Relaxed crystal structures

NaEuCl4 (P-1), relaxed in r2SCAN+rVV10:
{"group": "P-1", "cell": {"a": 6.644, "b": 6.703, "c": 6.877, "alpha": 90.16, "beta": 88.38, "gamma": 79.67}, "sites": [["Na", "2i", 0.2239, 0.1835, 0.0429], ["Eu", "2i", 0.2141, 0.6961, 0.4437], ["Cl", "2i", 0.0582, 0.4971, 0.7523], ["Cl", "2i", 0.0744, -0.0055, 0.7248], ["Cl", "2i", 0.4041, 0.7771, 0.1185], ["Cl", "2i", 0.4215, 0.2925, 0.3866]]}

RbBCl4 (I41/a), relaxed in r2SCAN+rVV10:
{"group": "I4_1/a", "origin": 2, "cell": {"a": 6.292, "c": 16.045}, "sites": [["B", "4a", 0, 0.25, 0.125], ["Rb", "4b", 0, 0.25, 0.625], ["Cl", "16f", 0.0714, 0.0186, 0.1913]]}

LiBCl4 (I-4), relaxed in r2SCAN+rVV10:
{"group": "I-4", "cell": {"a": 5.459, "c": 8.902}, "sites": [["B", "2a", 0, 0, 0], ["Li", "2c", 0, 0.5, 0.25], ["Cl", "8g", 0.2113, 0.1855, 0.118]]}
